Relaxed structures from a DFT study of the reaction C2H3O2* + H* → AcOH at a full inhibitor layer of acetic acid (bound by AcOH + OH* → C2H3O2* + H2O; 0.7 per nm²) on methylated amorphous SiO2 (a model of SiOCH), with 2.8 Si-CH3 and 1.4 OH per nm²

They can include metastable forms and reference structures, such as a clean host or a free molecule. Learned potentials proposed many of the starting structures, and made any amorphous part.

A slab (C4H18O55Si29), relaxed in r2SCAN+rVV10 with the first 34 atoms held:
106
Lattice="12.0481 0 0 -0.1842 12.0409 0 0 0 27.5" pbc="T T F"
H 6.495 8.504 6
H 1.397 2.37 6.221
H 5.891 4.253 6.189
H 11.44 11.547 6.235
O 0.269 11.591 6.618
O 0.771 2.226 6.933
O 8.161 3.645 7.092
H 10.633 4.226 7.212
Si 6.606 3.958 7.436
Si 6.571 8.685 7.449
Si 0.771 0.764 7.654
O 7.192 10.182 7.743
H 2.94 4.14 7.884
Si 9.444 3.98 8.027
O 5.941 2.668 8.148
O 7.549 7.546 8.092
O 5.076 8.57 8.086
O 2.237 0.405 8.21
O 6.488 5.182 8.481
O 9.145 0.083 8.704
O 11.695 0.874 8.784
O 9.067 5.368 8.81
O 3.884 10.753 8.875
O 9.703 2.679 8.951
Si 7.654 6.183 8.968
Si 7.948 10.878 9
Si 3.326 0.06 9.347
Si 10.2 1.178 9.301
Si 4.285 9.267 9.312
O 8.806 9.659 9.647
O 2.968 8.441 9.835
O 6.863 11.426 10.101
O 5.329 9.28 10.562
O 2.308 11.819 10.685
Si 3.104 4.291 9.337
O 3.169 5.885 9.469
O 4.467 1.143 9.629
Si 5.39 2.45 9.651
O 4.459 3.705 10.026
O 1.869 3.612 10.143
O 7.301 6.438 10.516
Si 2.873 7.014 10.559
O 6.623 2.304 10.706
O 10.342 1.16 10.891
O 1.386 6.727 11.143
Si 9.131 9.421 11.224
O 11.736 3.378 11.477
O 10.599 10 11.498
O 8.965 3.24 11.634
Si 1.316 3.352 11.644
O 4.088 7.076 11.637
Si 7.079 11.492 11.73
Si 10.427 2.521 11.791
O 8.977 7.919 11.752
Si 7.578 2.468 11.991
Si 7.656 6.987 11.997
Si 4.978 8.414 11.95
Si 1.909 0.287 12.103
O 8.068 10.294 12.093
O 1.884 1.926 12.191
O 8.196 0.822 12.311
O 0.193 11.864 12.275
O 6.402 7.904 12.527
O 1.708 4.608 12.616
Si 1.101 6.14 12.635
O 5.816 11.558 12.696
Si 11.274 10.695 12.787
O 4.078 9.32 12.937
O 7.974 5.811 13.021
O 11.631 6.075 13.186
O 2.569 11.559 13.231
O 10.51 1.938 13.289
O 6.829 2.849 13.313
O 0.031 9.529 13.537
O 1.794 7.291 13.561
Si 9.47 0.778 13.691
O 10.075 11.412 13.683
Si 3.305 10.313 13.976
Si 0.995 8.492 14.351
Si 5.836 11.64 14.417
Si 8.294 5.429 14.61
H 6.825 9.438 14.67
O 8.444 3.843 14.811
Si 11.291 6.232 14.815
O 2.219 9.451 14.85
H 8.125 10.607 14.845
O 6.157 1.111 14.852
O 8.613 1.273 14.912
Si 7.33 2.439 14.931
O 4.408 11.002 14.908
O 9.69 6.239 14.963
C 7.076 10.428 15.058
O -0.045 7.666 15.296
H 5.98 5.811 15.351
H 11.565 3.901 15.452
H 6.943 7.286 15.461
H 1.065 4.756 15.588
C 6.961 6.207 15.624
C -0.011 4.84 15.754
H 6.961 10.4 16.145
H 5.688 3.44 16.447
C 6.655 2.949 16.591
H 7.108 6.031 16.69
H 11.872 4.969 16.825
H 7.306 3.63 17.134
H 6.458 2.062 17.192
